Relaxed point defects in CuHgAlBeTe4 (I-4)

Each is one defect in a periodic cell, named by the atoms that it adds and removes. Nearby atoms may have rearranged, and its site needn't be the most stable one. Unless it was free, the lattice is the bulk crystal's, which may come from another functional.

One Cu vacancy (Al16Be16Cu15Hg16Te64, charge -1), relaxed in r2SCAN:
127
Lattice="12.0637 12.0637 0 -12.0637 12.0637 0 0 12.0637 12.2614" pbc="T T T"
Cu -0.005 6 0.001
Hg 3.028 9.012 0.011
Cu -6.061 12.058 0
Cu -0.001 12.059 0
Hg -3.021 15.056 0.011
Cu -6.034 18.089 0
Cu -0.003 18.118 0.002
Cu 6.03 18.091 -0.001
Hg -9.119 14.962 0.07
Hg -2.938 21.166 0.076
Te -1.484 4.673 1.63
Te -4.572 7.361 1.64
Te 1.458 7.352 1.632
Te -7.541 10.731 1.629
Te -1.484 10.733 1.625
Te 4.559 10.74 1.624
Te -10.687 13.304 1.642
Te -4.583 13.392 1.634
Te 1.462 13.399 1.635
Te 7.515 13.397 1.637
Te -7.527 16.755 1.604
Te -1.482 16.779 1.624
Te 4.552 16.771 1.63
Te -4.562 19.439 1.616
Te 1.462 19.452 1.643
Te -1.39 22.89 1.614
Be -3.006 6.032 3.058
Be 3.024 6.037 3.06
Al 0 9.05 3.065
Al -6.048 9.064 3.056
Be -9.076 12.103 3.068
Be -3.02 12.078 3.063
Be 3.021 12.076 3.063
Al -12.031 15.056 3.062
Al -6.049 15.091 3.061
Al -0.008 15.094 3.065
Al 6.043 15.078 3.055
Be -3.023 18.118 3.062
Be 3.011 18.122 3.061
Al -6.024 21.115 3.063
Al -0.038 21.15 3.056
Be -2.983 24.109 3.061
Te -1.675 7.57 4.507
Te -4.342 10.519 4.486
Te 1.696 10.521 4.488
Te -7.71 13.612 4.516
Te -1.677 13.608 4.508
Te 4.361 13.61 4.506
Te -10.362 16.559 4.497
Te -4.343 16.553 4.481
Te 1.695 16.557 4.486
Te 7.729 16.552 4.493
Te -7.703 19.639 4.503
Te -1.681 19.637 4.513
Te 4.359 19.639 4.515
Te -4.335 22.58 4.494
Te 1.698 22.571 4.506
Te -1.678 25.679 4.526
Hg 0 12.031 6.144
Cu -3.024 15.077 6.124
Cu 3.016 15.075 6.123
Hg -6.03 18.066 6.131
Hg -0.009 18.061 6.134
Hg 6.035 18.061 6.135
Cu -9.046 21.104 6.126
Cu -3.02 21.102 6.137
Cu 3.017 21.1 6.14
Cu 9.042 21.101 6.123
Hg -6.03 24.088 6.129
Hg 0.003 24.096 6.119
Hg 6.031 24.108 6.128
Cu -3.02 27.141 6.141
Cu 3.018 27.144 6.137
Hg 0.013 30.131 6.138
Te 1.539 13.754 7.742
Te -1.567 10.373 7.754
Te -4.502 13.757 7.754
Te -7.587 16.417 7.778
Te -1.564 16.409 7.765
Te 4.473 16.408 7.768
Te -10.528 19.792 7.76
Te -4.502 19.782 7.765
Te 1.533 19.776 7.764
Te 7.564 19.784 7.757
Te -7.587 22.438 7.767
Te -1.556 22.442 7.772
Te 4.48 22.441 7.774
Te -4.504 25.816 7.762
Te 1.533 25.819 7.761
Te -1.557 28.481 7.776
Be 0.031 9.096 9.206
Al 2.975 12.036 9.209
Al -2.991 12.102 9.203
Be -6.024 15.1 9.201
Be -0.032 15.063 9.197
Be 6.019 15.085 9.205
Al -9.048 18.118 9.203
Al -3.028 18.092 9.201
Al 3 18.087 9.211
Al 9.052 18.118 9.211
Be -6.041 21.119 9.203
Be -0.001 21.119 9.201
Be 6.044 21.132 9.206
Al -3.026 24.132 9.2
Al 3.016 24.139 9.199
Be 0.002 27.163 9.201
Te -1.239 13.452 10.618
Te 1.34 16.598 10.642
Te -7.367 19.581 10.644
Te -1.319 19.556 10.624
Te 4.712 19.565 10.618
Te -4.701 22.657 10.647
Te 1.345 22.653 10.644
Te 7.4 22.654 10.639
Te -7.381 25.599 10.618
Te -1.324 25.603 10.624
Te 4.719 25.6 10.625
Te -4.693 28.688 10.64
Te 1.336 28.701 10.646
Te -1.326 31.655 10.622
Te -4.68 16.613 10.662
Te -10.818 22.749 10.66
Hg -2.932 14.974 12.19
Hg -9.137 21.157 12.19
Hg -3.017 21.073 12.252
Cu 6.053 24.121 12.259
Hg 3.021 27.124 12.253
